Relaxed structures from a DFT study of the Ni vacancy on Si-terminated fluorite NiSi2(311)

They can include metastable forms and reference structures, such as a clean host or a free molecule. Learned potentials proposed many of the starting structures, and made any amorphous part.

A slab (Ni24Si60), relaxed in r2SCAN with the first 35 atoms held:
84
Lattice="9.5214 -6.3158 0 9.5214 6.3158 0 0 0 24" pbc="T T F"
Si 1.904 0.574 6.5
Si 5.713 0.574 6.5
Si 9.521 0.574 6.5
Si 13.33 0.574 6.5
Si 17.139 0.574 6.5
Si 3.809 -1.148 7.312
Si 7.617 -1.148 7.312
Si 11.426 -1.148 7.312
Si 15.234 -1.148 7.312
Si 9.521 5.167 7.312
Ni 9.521 -5.167 7.718
Ni 3.809 1.148 7.718
Ni 7.617 1.148 7.718
Ni 11.426 1.148 7.718
Ni 15.234 1.148 7.718
Si 5.713 -2.871 8.124
Si 9.521 -2.871 8.124
Si 13.33 -2.871 8.124
Si 7.617 3.445 8.124
Si 11.426 3.445 8.124
Si 7.617 -4.593 8.936
Si 11.426 -4.593 8.936
Si 5.713 1.723 8.936
Si 9.521 1.723 8.936
Si 13.33 1.723 8.936
Ni 3.808 -2.297 9.342
Ni 7.617 -2.297 9.342
Ni 11.426 -2.297 9.342
Ni 15.234 -2.297 9.342
Ni 9.521 4.019 9.342
Si 0 0 9.748
Si 3.808 0 9.748
Si 7.617 0 9.748
Si 11.426 0 9.748
Si 15.234 0 9.748
Si 5.709 -1.771 10.537
Si 9.519 -1.755 10.533
Si 13.325 -1.768 10.542
Si 7.619 4.498 10.596
Si 11.419 4.508 10.611
Ni 9.523 0.55 10.946
Ni 1.898 0.5 10.987
Ni 5.712 0.525 10.953
Ni 13.342 0.526 10.955
Ni 17.138 0.493 10.98
Si 7.602 -3.502 11.306
Si 11.421 -3.491 11.339
Si 5.71 2.829 11.34
Si 13.323 2.826 11.332
Si 9.516 2.834 11.392
Si 9.516 -5.256 12.221
Si 7.622 1.019 12.198
Si 11.445 0.982 12.208
Si 3.812 1.09 12.203
Si 15.238 1.068 12.214
Ni 9.492 -2.966 12.431
Ni 5.713 -2.97 12.465
Ni 13.325 -2.947 12.473
Ni 7.564 3.292 12.591
Ni 11.457 3.271 12.578
Si 9.565 -0.727 12.94
Si 2.005 -0.684 13.028
Si 5.759 -0.703 12.958
Si 13.411 -0.689 12.981
Si 17.174 -0.695 12.994
Si 7.568 -2.49 13.913
Si 3.858 -2.405 13.896
Si 15.163 -2.442 13.939
Si 11.383 -2.599 13.991
Ni 11.48 -0.276 14.136
Ni 7.673 -0.206 14.12
Ni 3.936 -0.073 14.131
Si 9.525 3.22 14.113
Ni 15.328 -0.039 14.221
Si 9.626 5.536 14.423
Si 9.37 -4.035 14.515
Si 11.593 2.041 14.629
Si 3.833 2.258 14.567
Si 15.161 2.334 14.604
Si 7.479 2.078 14.676
Si 9.575 0.541 15.187
Si 5.802 0.304 15.347
Si 13.349 0.362 15.326
Si 17.384 0.505 15.325

A slab (Ni24Si60), relaxed in r2SCAN with the first 35 atoms held:
84
Lattice="9.5214 -6.3158 0 9.5214 6.3158 0 0 0 24" pbc="T T F"
Si 1.904 0.574 6.5
Si 5.713 0.574 6.5
Si 9.521 0.574 6.5
Si 13.33 0.574 6.5
Si 17.139 0.574 6.5
Si 3.809 -1.148 7.312
Si 7.617 -1.148 7.312
Si 11.426 -1.148 7.312
Si 15.234 -1.148 7.312
Si 9.521 5.167 7.312
Ni 9.521 -5.167 7.718
Ni 3.809 1.148 7.718
Ni 7.617 1.148 7.718
Ni 11.426 1.148 7.718
Ni 15.234 1.148 7.718
Si 5.713 -2.871 8.124
Si 9.521 -2.871 8.124
Si 13.33 -2.871 8.124
Si 7.617 3.445 8.124
Si 11.426 3.445 8.124
Si 7.617 -4.593 8.936
Si 11.426 -4.593 8.936
Si 5.713 1.723 8.936
Si 9.521 1.723 8.936
Si 13.33 1.723 8.936
Ni 3.808 -2.297 9.342
Ni 7.617 -2.297 9.342
Ni 11.426 -2.297 9.342
Ni 15.234 -2.297 9.342
Ni 9.521 4.019 9.342
Si 0 0 9.748
Si 3.808 0 9.748
Si 7.617 0 9.748
Si 11.426 0 9.748
Si 15.234 0 9.748
Si 5.697 -1.785 10.535
Si 9.516 -1.755 10.55
Si 13.324 -1.759 10.555
Si 7.61 4.504 10.563
Si 11.41 4.56 10.591
Ni 1.905 0.54 10.934
Ni 5.705 0.506 10.958
Ni 9.535 0.542 10.955
Ni 13.334 0.537 10.995
Ni 17.173 0.513 10.963
Si 5.678 2.808 11.33
Si 7.591 -3.485 11.358
Si 11.387 -3.473 11.375
Si 9.489 2.838 11.365
Si 13.236 2.86 11.362
Si 9.544 -5.172 12.17
Si 3.797 1.046 12.198
Si 7.614 1.013 12.189
Si 15.273 1.024 12.24
Si 11.418 1.145 12.193
Ni 5.632 -2.996 12.444
Ni 13.317 -2.952 12.503
Ni 9.454 -2.9 12.521
Ni 7.549 3.283 12.527
Ni 11.321 3.427 12.616
Si 17.132 -0.736 12.877
Si 5.829 -0.747 12.962
Si 9.597 -0.663 13
Si 13.423 -0.692 13.039
Si 2.007 -0.619 13.042
Si 7.55 -2.481 13.838
Si 11.389 -2.338 13.767
Si 15.18 -2.488 13.899
Si 3.84 -2.494 13.963
Ni 4.008 -0.19 14.097
Ni 7.691 -0.17 14.149
Ni 11.522 -0.016 14.116
Si 9.381 3.681 14.089
Ni 15.381 -0.17 14.236
Si 10.156 -5.542 14.43
Si 3.972 2.118 14.537
Si 15.286 2.231 14.534
Si 7.575 2.106 14.595
Si 11.5 2.256 14.722
Si 17.889 -0.63 15.112
Si 9.583 0.593 15.246
Si 5.794 0.447 15.346
Si 13.422 0.527 15.311
Si 11.398 -3.803 15.62

A slab (Ni24Si60), relaxed in r2SCAN with the first 35 atoms held:
84
Lattice="9.5214 -6.3158 0 9.5214 6.3158 0 0 0 24" pbc="T T F"
Si 1.904 0.574 6.5
Si 5.713 0.574 6.5
Si 9.521 0.574 6.5
Si 13.33 0.574 6.5
Si 17.139 0.574 6.5
Si 3.809 -1.148 7.312
Si 7.617 -1.148 7.312
Si 11.426 -1.148 7.312
Si 15.234 -1.148 7.312
Si 9.521 5.167 7.312
Ni 9.521 -5.167 7.718
Ni 3.809 1.148 7.718
Ni 7.617 1.148 7.718
Ni 11.426 1.148 7.718
Ni 15.234 1.148 7.718
Si 5.713 -2.871 8.124
Si 9.521 -2.871 8.124
Si 13.33 -2.871 8.124
Si 7.617 3.445 8.124
Si 11.426 3.445 8.124
Si 7.617 -4.593 8.936
Si 11.426 -4.593 8.936
Si 5.713 1.723 8.936
Si 9.521 1.723 8.936
Si 13.33 1.723 8.936
Ni 3.808 -2.297 9.342
Ni 7.617 -2.297 9.342
Ni 11.426 -2.297 9.342
Ni 15.234 -2.297 9.342
Ni 9.521 4.019 9.342
Si 0 0 9.748
Si 3.808 0 9.748
Si 7.617 0 9.748
Si 11.426 0 9.748
Si 15.234 0 9.748
Si 9.52 -1.78 10.543
Si 13.328 -1.775 10.547
Si 11.43 4.575 10.528
Si 5.715 -1.794 10.595
Si 7.61 4.527 10.604
Ni 1.891 0.531 10.939
Ni 5.707 0.537 10.958
Ni 9.514 0.516 10.961
Ni 13.332 0.518 10.961
Ni 17.168 0.526 10.98
Si 11.424 -3.5 11.327
Si 13.338 2.829 11.345
Si 7.608 -3.485 11.359
Si 5.726 2.846 11.382
Si 9.5 2.828 11.353
Si 11.422 1.12 12.144
Si 7.607 1.049 12.207
Si 15.25 1.015 12.203
Si 3.772 1.053 12.181
Si 9.558 -5.346 12.335
Ni 11.418 3.373 12.418
Ni 9.535 -2.97 12.488
Ni 13.312 -2.958 12.507
Ni 5.701 -3.016 12.596
Ni 7.632 3.339 12.624
Si 1.838 -0.659 13.046
Si 5.709 -0.712 12.958
Si 9.537 -0.671 12.991
Si 13.331 -0.675 12.991
Si 17.241 -0.661 13.047
Si 11.416 -2.275 13.741
Si 3.737 -2.451 13.889
Si 7.668 -2.481 13.864
Si 15.155 -2.531 13.934
Si 9.606 3.973 13.873
Ni 3.828 -0.161 14.082
Ni 7.606 -0.214 14.101
Ni 15.268 -0.246 14.113
Ni 11.434 0.066 14.13
Si 9.407 -4.192 14.525
Si 3.79 2.135 14.534
Si 15.198 2.101 14.638
Si 11.394 2.354 14.578
Si 7.564 2.092 14.662
Si 5.694 0.484 15.252
Si 9.466 0.628 15.281
Si 13.375 0.587 15.273
Si 17.116 0.67 15.261
Si 11.352 -3.436 15.785

A slab (Ni24Si60), relaxed in r2SCAN with the first 35 atoms held:
84
Lattice="9.5214 -6.3158 0 9.5214 6.3158 0 0 0 24" pbc="T T F"
Si 1.904 0.574 6.5
Si 5.713 0.574 6.5
Si 9.521 0.574 6.5
Si 13.33 0.574 6.5
Si 17.139 0.574 6.5
Si 3.809 -1.148 7.312
Si 7.617 -1.148 7.312
Si 11.426 -1.148 7.312
Si 15.234 -1.148 7.312
Si 9.521 5.167 7.312
Ni 9.521 -5.167 7.718
Ni 3.809 1.148 7.718
Ni 7.617 1.148 7.718
Ni 11.426 1.148 7.718
Ni 15.234 1.148 7.718
Si 5.713 -2.871 8.124
Si 9.521 -2.871 8.124
Si 13.33 -2.871 8.124
Si 7.617 3.445 8.124
Si 11.426 3.445 8.124
Si 7.617 -4.593 8.936
Si 11.426 -4.593 8.936
Si 5.713 1.723 8.936
Si 9.521 1.723 8.936
Si 13.33 1.723 8.936
Ni 3.808 -2.297 9.342
Ni 7.617 -2.297 9.342
Ni 11.426 -2.297 9.342
Ni 15.234 -2.297 9.342
Ni 9.521 4.019 9.342
Si 0 0 9.748
Si 3.808 0 9.748
Si 7.617 0 9.748
Si 11.426 0 9.748
Si 15.234 0 9.748
Si 5.709 -1.751 10.536
Si 7.621 4.565 10.536
Si 9.513 -1.807 10.615
Si 13.338 -1.807 10.616
Si 11.426 4.538 10.558
Ni 1.905 0.574 10.923
Ni 9.517 0.494 10.969
Ni 13.335 0.494 10.97
Ni 5.728 0.562 10.967
Ni 17.123 0.562 10.967
Si 9.542 2.816 11.346
Si 13.308 2.816 11.346
Si 7.583 -3.446 11.389
Si 11.426 -3.441 11.427
Si 5.746 2.87 11.389
Si 9.528 -5.297 12.152
Si 3.802 1.02 12.152
Si 11.425 1.095 12.197
Si 7.656 1.151 12.214
Si 15.196 1.151 12.215
Ni 5.634 -2.866 12.508
Ni 11.424 3.362 12.49
Ni 7.695 3.45 12.509
Ni 9.473 -3.028 12.71
Ni 13.378 -3.026 12.711
Si 1.899 -0.612 12.873
Si 5.733 -0.633 12.939
Si 17.122 -0.632 12.939
Si 9.473 -0.681 13.04
Si 13.381 -0.681 13.042
Si 7.542 -2.394 13.902
Si 11.424 -2.42 13.894
Si 15.31 -2.393 13.903
Ni 11.426 -0.165 14.094
Ni 7.575 0.025 14.219
Ni 15.281 0.027 14.22
Si 9.541 -4.664 14.456
Si 4.219 -2.056 14.514
Si 3.799 1.653 14.455
Si 9.115 4.259 14.514
Si 11.428 2.157 14.628
Si 7.598 2.388 14.628
Si 15.256 2.388 14.627
Ni 11.428 4.439 14.679
Si 1.91 0.393 15.136
Si 5.455 0.042 15.209
Si 17.402 0.043 15.209
Si 9.559 0.622 15.27
Si 13.294 0.62 15.271

A slab (Ni24Si60), relaxed in r2SCAN with the first 35 atoms held:
84
Lattice="9.5214 -6.3158 0 9.5214 6.3158 0 0 0 24" pbc="T T F"
Si 1.904 0.574 6.5
Si 5.713 0.574 6.5
Si 9.521 0.574 6.5
Si 13.33 0.574 6.5
Si 17.139 0.574 6.5
Si 3.809 -1.148 7.312
Si 7.617 -1.148 7.312
Si 11.426 -1.148 7.312
Si 15.234 -1.148 7.312
Si 9.521 5.167 7.312
Ni 9.521 -5.167 7.718
Ni 3.809 1.148 7.718
Ni 7.617 1.148 7.718
Ni 11.426 1.148 7.718
Ni 15.234 1.148 7.718
Si 5.713 -2.871 8.124
Si 9.521 -2.871 8.124
Si 13.33 -2.871 8.124
Si 7.617 3.445 8.124
Si 11.426 3.445 8.124
Si 7.617 -4.593 8.936
Si 11.426 -4.593 8.936
Si 5.713 1.723 8.936
Si 9.521 1.723 8.936
Si 13.33 1.723 8.936
Ni 3.808 -2.297 9.342
Ni 7.617 -2.297 9.342
Ni 11.426 -2.297 9.342
Ni 15.234 -2.297 9.342
Ni 9.521 4.019 9.342
Si 0 0 9.748
Si 3.808 0 9.748
Si 7.617 0 9.748
Si 11.426 0 9.748
Si 15.234 0 9.748
Si 5.715 -1.776 10.55
Si 9.521 -1.786 10.564
Si 13.329 -1.776 10.553
Si 7.61 4.53 10.573
Si 11.432 4.526 10.581
Ni 1.9 0.511 10.971
Ni 5.719 0.528 10.956
Ni 9.521 0.534 10.955
Ni 13.324 0.531 10.957
Ni 17.142 0.511 10.972
Si 7.61 -3.497 11.335
Si 11.432 -3.497 11.338
Si 5.728 2.834 11.349
Si 9.523 2.839 11.375
Si 13.312 2.836 11.355
Si 3.808 1.04 12.187
Si 15.235 1.042 12.188
Si 7.622 1.057 12.203
Si 11.421 1.055 12.205
Si 9.521 -5.378 12.259
Ni 5.704 -2.983 12.495
Ni 9.519 -3.017 12.518
Ni 13.342 -2.987 12.499
Ni 7.615 3.349 12.55
Ni 11.424 3.348 12.572
Si 5.69 -0.7 12.968
Si 9.52 -0.708 12.956
Si 13.357 -0.703 12.966
Si 1.795 -0.653 13.075
Si 17.248 -0.654 13.077
Si 7.608 -2.462 13.82
Si 11.433 -2.47 13.817
Si 15.214 -2.451 13.874
Si 3.838 -2.448 13.873
Si 9.51 3.946 13.917
Ni 7.61 -0.173 14.116
Ni 11.434 -0.19 14.104
Ni 3.78 -0.138 14.137
Ni 15.264 -0.136 14.142
Si 9.521 -4.346 14.439
Si 3.857 2.225 14.604
Si 7.634 2.179 14.647
Si 15.18 2.229 14.598
Si 11.413 2.156 14.662
Si 5.728 0.592 15.246
Si 9.528 0.596 15.237
Si 13.308 0.581 15.245
Si 1.95 0.789 15.289
Si 17.089 0.802 15.297

A slab (Ni24Si60), relaxed in r2SCAN with the first 35 atoms held:
84
Lattice="9.5214 -6.3158 0 9.5214 6.3158 0 0 0 24" pbc="T T F"
Si 1.904 0.574 6.5
Si 5.713 0.574 6.5
Si 9.521 0.574 6.5
Si 13.33 0.574 6.5
Si 17.139 0.574 6.5
Si 3.809 -1.148 7.312
Si 7.617 -1.148 7.312
Si 11.426 -1.148 7.312
Si 15.234 -1.148 7.312
Si 9.521 5.167 7.312
Ni 9.521 -5.167 7.718
Ni 3.809 1.148 7.718
Ni 7.617 1.148 7.718
Ni 11.426 1.148 7.718
Ni 15.234 1.148 7.718
Si 5.713 -2.871 8.124
Si 9.521 -2.871 8.124
Si 13.33 -2.871 8.124
Si 7.617 3.445 8.124
Si 11.426 3.445 8.124
Si 7.617 -4.593 8.936
Si 11.426 -4.593 8.936
Si 5.713 1.723 8.936
Si 9.521 1.723 8.936
Si 13.33 1.723 8.936
Ni 3.808 -2.297 9.342
Ni 7.617 -2.297 9.342
Ni 11.426 -2.297 9.342
Ni 15.234 -2.297 9.342
Ni 9.521 4.019 9.342
Si 0 0 9.748
Si 3.808 0 9.748
Si 7.617 0 9.748
Si 11.426 0 9.748
Si 15.234 0 9.748
Si 7.611 4.554 10.549
Si 5.714 -1.793 10.583
Si 9.519 -1.796 10.564
Si 13.333 -1.793 10.573
Si 11.425 4.524 10.586
Ni 1.898 0.551 10.928
Ni 5.715 0.512 10.972
Ni 9.517 0.507 10.962
Ni 13.323 0.521 10.965
Ni 17.145 0.529 10.964
Si 7.619 -3.483 11.341
Si 11.426 -3.471 11.332
Si 9.527 2.82 11.344
Si 5.724 2.834 11.361
Si 13.321 2.824 11.389
Si 3.797 1.006 12.19
Si 15.246 1.017 12.196
Si 7.621 1.097 12.2
Si 11.419 1.052 12.201
Si 9.497 -5.337 12.278
Ni 9.532 -3.016 12.537
Ni 13.334 -3.035 12.525
Ni 7.64 3.377 12.474
Ni 5.734 -3.002 12.559
Ni 11.368 3.327 12.586
Si 1.819 -0.563 12.873
Si 5.847 -0.716 12.991
Si 9.57 -0.704 12.986
Si 13.372 -0.739 12.985
Si 17.293 -0.682 13.043
Si 11.431 -2.455 13.85
Si 7.66 -2.385 13.917
Si 13.391 3.305 14.029
Si 5.708 3.754 13.958
Si 9.427 3.887 14.012
Ni 11.476 -0.167 14.119
Ni 15.293 -0.214 14.116
Ni 7.733 -0.071 14.119
Si 3.952 -0.262 14.327
Si 9.374 -4.272 14.505
Si 15.409 2.119 14.637
Si 7.668 2.241 14.57
Si 3.638 2.173 14.653
Si 11.325 2.158 14.743
Ni 11.667 4.657 14.718
Si 13.358 0.762 15.16
Si 9.58 0.509 15.32
Si 17.19 0.52 15.272
Si 1.744 0.687 15.29

A slab (Ni40Si96), relaxed in r2SCAN with the first 56 atoms held:
136
Lattice="7.6171 -12.6315 0 7.6171 12.6315 0 0 0 24" pbc="T T F"
Si 3.808 -5.742 6.5
Si 7.617 -5.742 6.5
Si 11.426 -5.742 6.5
Si 1.904 0.574 6.5
Si 5.713 0.574 6.5
Si 9.521 0.574 6.5
Si 13.33 0.574 6.5
Si 7.617 6.89 6.5
Si 5.713 -7.464 7.312
Si 9.521 -7.464 7.312
Si 3.809 -1.148 7.312
Si 7.617 -1.148 7.312
Si 11.426 -1.148 7.312
Si 5.713 5.167 7.312
Si 9.521 5.167 7.312
Si 7.617 11.483 7.312
Ni 7.617 -11.483 7.718
Ni 5.713 -5.168 7.718
Ni 9.521 -5.168 7.718
Ni 3.808 1.148 7.718
Ni 7.617 1.148 7.718
Ni 11.426 1.148 7.718
Ni 5.713 7.464 7.718
Ni 9.521 7.464 7.718
Si 7.617 -9.187 8.124
Si 1.904 -2.871 8.124
Si 5.713 -2.871 8.124
Si 9.521 -2.871 8.124
Si 13.33 -2.871 8.124
Si 3.809 3.445 8.124
Si 7.617 3.445 8.124
Si 11.426 3.445 8.124
Si 3.808 -4.593 8.936
Si 7.617 -4.593 8.936
Si 11.426 -4.593 8.936
Si 1.904 1.723 8.936
Si 5.713 1.723 8.936
Si 9.521 1.723 8.936
Si 13.33 1.723 8.936
Si 7.617 8.038 8.936
Ni 5.713 -8.612 9.342
Ni 9.521 -8.612 9.342
Ni 3.808 -2.297 9.342
Ni 7.617 -2.297 9.342
Ni 11.426 -2.297 9.342
Ni 5.713 4.019 9.342
Ni 9.521 4.019 9.342
Ni 7.617 10.335 9.342
Si 5.713 -6.316 9.748
Si 9.521 -6.316 9.748
Si 0 0 9.748
Si 3.808 0 9.748
Si 7.617 0 9.748
Si 11.426 0 9.748
Si 5.713 6.316 9.748
Si 9.521 6.316 9.748
Si 7.617 -8.088 10.563
Si 1.904 -1.772 10.563
Si 5.713 -1.772 10.563
Si 9.521 -1.772 10.563
Si 13.33 -1.772 10.563
Si 3.809 4.544 10.563
Si 7.617 4.544 10.563
Si 11.426 4.544 10.563
Ni 3.808 -5.785 10.957
Ni 7.617 -5.785 10.957
Ni 11.426 -5.785 10.957
Ni 1.904 0.531 10.957
Ni 5.713 0.531 10.957
Ni 9.521 0.531 10.957
Ni 13.33 0.531 10.957
Ni 7.617 6.847 10.957
Si 3.808 -3.482 11.349
Si 7.617 -3.482 11.349
Si 11.426 -3.482 11.349
Si 1.904 2.834 11.349
Si 5.713 2.834 11.349
Si 9.521 2.834 11.349
Si 13.33 2.834 11.349
Si 7.617 9.15 11.349
Si 7.617 -11.568 12.196
Si 5.713 -5.252 12.196
Si 9.521 -5.252 12.196
Si 3.808 1.064 12.196
Si 7.617 1.064 12.196
Si 11.426 1.064 12.196
Si 5.713 7.38 12.196
Si 9.521 7.38 12.196
Ni 7.617 -9.284 12.527
Ni 1.904 -2.968 12.527
Ni 5.713 -2.968 12.527
Ni 9.521 -2.968 12.527
Ni 13.33 -2.968 12.527
Ni 3.809 3.347 12.527
Ni 7.617 3.347 12.527
Ni 11.426 3.347 12.527
Si 7.617 -6.995 12.984
Si 1.904 -0.679 12.984
Si 5.713 -0.679 12.984
Si 9.521 -0.679 12.984
Si 13.33 -0.679 12.984
Si 3.809 5.636 12.984
Si 7.617 5.636 12.984
Si 11.426 5.636 12.984
Si 5.713 -8.753 13.879
Si 9.521 -8.753 13.879
Si 3.808 -2.437 13.879
Si 7.617 -2.437 13.879
Si 11.426 -2.437 13.879
Si 5.713 3.879 13.879
Si 9.521 3.879 13.879
Si 7.617 10.194 13.879
Ni 5.713 -6.433 14.15
Ni 9.521 -6.433 14.15
Ni 3.809 -0.117 14.15
Ni 7.617 -0.117 14.15
Ni 11.426 -0.117 14.15
Ni 5.713 6.199 14.15
Ni 9.521 6.199 14.15
Ni 7.617 12.514 14.15
Si 7.617 -10.388 14.654
Si 5.713 -4.072 14.654
Si 9.521 -4.072 14.654
Si 3.808 2.244 14.654
Si 7.617 2.244 14.654
Si 11.426 2.244 14.654
Si 5.713 8.56 14.654
Si 9.521 8.56 14.654
Si 3.808 -5.713 15.263
Si 7.617 -5.713 15.263
Si 11.426 -5.713 15.263
Si 1.904 0.603 15.263
Si 5.713 0.603 15.263
Si 9.521 0.603 15.263
Si 13.33 0.603 15.263
Si 7.617 6.919 15.263

A slab (Ni24Si60), relaxed in r2SCAN with the first 35 atoms held:
84
Lattice="9.5214 -6.3158 0 9.5214 6.3158 0 0 0 24" pbc="T T F"
Si 1.904 0.574 6.5
Si 5.713 0.574 6.5
Si 9.521 0.574 6.5
Si 13.33 0.574 6.5
Si 17.139 0.574 6.5
Si 3.809 -1.148 7.312
Si 7.617 -1.148 7.312
Si 11.426 -1.148 7.312
Si 15.234 -1.148 7.312
Si 9.521 5.167 7.312
Ni 9.521 -5.167 7.718
Ni 3.809 1.148 7.718
Ni 7.617 1.148 7.718
Ni 11.426 1.148 7.718
Ni 15.234 1.148 7.718
Si 5.713 -2.871 8.124
Si 9.521 -2.871 8.124
Si 13.33 -2.871 8.124
Si 7.617 3.445 8.124
Si 11.426 3.445 8.124
Si 7.617 -4.593 8.936
Si 11.426 -4.593 8.936
Si 5.713 1.723 8.936
Si 9.521 1.723 8.936
Si 13.33 1.723 8.936
Ni 3.808 -2.297 9.342
Ni 7.617 -2.297 9.342
Ni 11.426 -2.297 9.342
Ni 15.234 -2.297 9.342
Ni 9.521 4.019 9.342
Si 0 0 9.748
Si 3.808 0 9.748
Si 7.617 0 9.748
Si 11.426 0 9.748
Si 15.234 0 9.748
Si 13.322 -1.758 10.542
Si 9.522 -1.748 10.541
Si 5.704 -1.794 10.553
Si 7.616 4.488 10.578
Si 11.412 4.53 10.61
Ni 9.536 0.558 10.937
Ni 1.909 0.508 10.962
Ni 5.701 0.51 10.956
Ni 13.335 0.543 10.987
Ni 17.143 0.502 10.959
Si 7.601 -3.487 11.347
Si 11.41 -3.492 11.322
Si 5.684 2.813 11.331
Si 9.505 2.842 11.379
Si 13.265 2.856 11.37
Si 9.524 -5.188 12.114
Si 7.624 0.967 12.181
Si 3.808 1.056 12.222
Si 11.427 1.095 12.21
Si 15.268 1.015 12.261
Ni 5.674 -3.001 12.488
Ni 13.283 -2.966 12.461
Ni 9.509 -2.937 12.464
Ni 7.562 3.258 12.545
Ni 11.362 3.379 12.644
Si 9.62 -0.689 12.934
Si 17.186 -0.713 12.912
Si 5.773 -0.731 12.963
Si 13.443 -0.701 12.999
Si 2.019 -0.64 13.081
Si 15.139 -2.563 13.884
Si 11.465 -2.44 13.91
Si 7.591 -2.572 13.966
Si 3.842 -2.45 13.978
Ni 7.704 -0.281 14.107
Ni 11.531 -0.115 14.128
Ni 15.38 -0.25 14.229
Ni 3.977 -0.091 14.164
Si 9.392 3.437 14.177
Si 9.801 -5.979 14.366
Si 7.509 1.994 14.575
Si 3.838 2.241 14.576
Si 15.229 2.202 14.577
Si 9.611 -3.652 14.764
Si 11.545 2.181 14.754
Si 9.573 0.503 15.217
Si 5.851 0.311 15.347
Si 13.427 0.396 15.326
Si 8.172 5.286 15.254

A slab (Ni24Si60), relaxed in r2SCAN with the first 35 atoms held:
84
Lattice="9.5214 -6.3158 0 9.5214 6.3158 0 0 0 24" pbc="T T F"
Si 1.904 0.574 6.5
Si 5.713 0.574 6.5
Si 9.521 0.574 6.5
Si 13.33 0.574 6.5
Si 17.139 0.574 6.5
Si 3.809 -1.148 7.312
Si 7.617 -1.148 7.312
Si 11.426 -1.148 7.312
Si 15.234 -1.148 7.312
Si 9.521 5.167 7.312
Ni 9.521 -5.167 7.718
Ni 3.809 1.148 7.718
Ni 7.617 1.148 7.718
Ni 11.426 1.148 7.718
Ni 15.234 1.148 7.718
Si 5.713 -2.871 8.124
Si 9.521 -2.871 8.124
Si 13.33 -2.871 8.124
Si 7.617 3.445 8.124
Si 11.426 3.445 8.124
Si 7.617 -4.593 8.936
Si 11.426 -4.593 8.936
Si 5.713 1.723 8.936
Si 9.521 1.723 8.936
Si 13.33 1.723 8.936
Ni 3.808 -2.297 9.342
Ni 7.617 -2.297 9.342
Ni 11.426 -2.297 9.342
Ni 15.234 -2.297 9.342
Ni 9.521 4.019 9.342
Si 0 0 9.748
Si 3.808 0 9.748
Si 7.617 0 9.748
Si 11.426 0 9.748
Si 15.234 0 9.748
Si 7.614 4.585 10.544
Si 5.709 -1.78 10.551
Si 9.518 -1.797 10.562
Si 13.331 -1.814 10.637
Si 11.424 4.535 10.559
Ni 1.892 0.564 10.925
Ni 5.716 0.543 10.96
Ni 9.526 0.501 10.964
Ni 13.336 0.494 10.966
Ni 17.137 0.552 10.989
Si 9.516 2.815 11.327
Si 7.582 -3.467 11.361
Si 11.454 -3.456 11.396
Si 13.299 2.821 11.383
Si 5.704 2.86 11.381
Si 3.813 1.002 12.145
Si 7.641 1.099 12.188
Si 11.436 1.081 12.197
Si 15.218 1.119 12.202
Si 9.549 -5.357 12.294
Ni 7.637 3.385 12.434
Ni 9.504 -3.005 12.528
Ni 11.344 3.351 12.508
Ni 5.658 -2.892 12.56
Ni 13.36 -3.056 12.772
Si 2.028 -0.612 12.871
Si 5.734 -0.643 12.937
Si 9.525 -0.684 13.007
Si 13.423 -0.705 13.032
Si 17.31 -0.644 13.1
Si 7.623 -2.402 13.811
Si 11.352 -2.453 13.899
Si 15.354 -2.41 13.895
Si 9.407 3.889 13.956
Ni 11.471 -0.176 14.103
Ni 15.372 -0.057 14.154
Ni 7.614 -0.029 14.187
Si 9.596 -4.295 14.511
Si 3.768 1.591 14.459
Si 4.275 -1.966 14.581
Si 11.473 2.143 14.636
Si 7.654 2.314 14.569
Si 15.129 2.322 14.642
Ni 11.529 4.451 14.687
Si 1.8 0.415 15.103
Si 5.515 0.08 15.21
Si 13.357 0.603 15.237
Si 9.582 0.646 15.264
Si 17.044 1.111 15.427

A slab (Ni24Si60), relaxed in r2SCAN with the first 35 atoms held:
84
Lattice="9.5214 -6.3158 0 9.5214 6.3158 0 0 0 24" pbc="T T F"
Si 1.904 0.574 6.5
Si 5.713 0.574 6.5
Si 9.521 0.574 6.5
Si 13.33 0.574 6.5
Si 17.139 0.574 6.5
Si 3.809 -1.148 7.312
Si 7.617 -1.148 7.312
Si 11.426 -1.148 7.312
Si 15.234 -1.148 7.312
Si 9.521 5.167 7.312
Ni 9.521 -5.167 7.718
Ni 3.809 1.148 7.718
Ni 7.617 1.148 7.718
Ni 11.426 1.148 7.718
Ni 15.234 1.148 7.718
Si 5.713 -2.871 8.124
Si 9.521 -2.871 8.124
Si 13.33 -2.871 8.124
Si 7.617 3.445 8.124
Si 11.426 3.445 8.124
Si 7.617 -4.593 8.936
Si 11.426 -4.593 8.936
Si 5.713 1.723 8.936
Si 9.521 1.723 8.936
Si 13.33 1.723 8.936
Ni 3.808 -2.297 9.342
Ni 7.617 -2.297 9.342
Ni 11.426 -2.297 9.342
Ni 15.234 -2.297 9.342
Ni 9.521 4.019 9.342
Si 0 0 9.748
Si 3.808 0 9.748
Si 7.617 0 9.748
Si 11.426 0 9.748
Si 15.234 0 9.748
Si 13.323 -1.791 10.546
Si 5.713 -1.757 10.563
Si 9.527 -1.793 10.558
Si 7.619 4.5 10.582
Si 11.423 4.537 10.561
Ni 1.891 0.532 10.927
Ni 9.519 0.516 10.934
Ni 5.691 0.539 10.976
Ni 13.342 0.508 10.96
Ni 17.16 0.502 11.023
Si 11.42 -3.492 11.313
Si 5.715 2.837 11.337
Si 13.359 2.809 11.32
Si 7.602 -3.481 11.361
Si 9.533 2.826 11.388
Si 7.623 1.008 12.193
Si 11.413 1.06 12.174
Si 15.235 1.086 12.221
Si 9.575 -5.292 12.276
Si 3.834 0.972 12.429
Ni 9.521 -3.005 12.486
Ni 13.288 -2.995 12.473
Ni 5.689 -2.932 12.512
Ni 11.53 3.312 12.479
Ni 7.604 3.311 12.58
Si 9.537 -0.731 12.937
Si 2.061 -0.641 12.888
Si 5.612 -0.684 13.034
Si 13.387 -0.678 12.99
Si 17.202 -0.724 13.018
Si 15.156 -2.414 13.816
Si 7.643 -2.576 13.996
Si 11.481 -2.462 13.957
Ni 7.624 -0.269 14.112
Ni 11.434 -0.154 14.116
Si 13.365 3.751 14.075
Ni 15.306 -0.1 14.201
Si 0.337 0.119 14.629
Si 7.483 1.973 14.591
Si 11.397 2.133 14.602
Si 15.248 2.225 14.594
Si 3.985 2.361 14.623
Si 8.907 3.819 14.587
Ni 11.097 4.395 14.621
Si 9.664 -3.798 14.693
Si 9.504 0.391 15.247
Si 5.571 0.523 15.203
Si 13.33 0.613 15.257
Si 17.247 -0.571 15.44
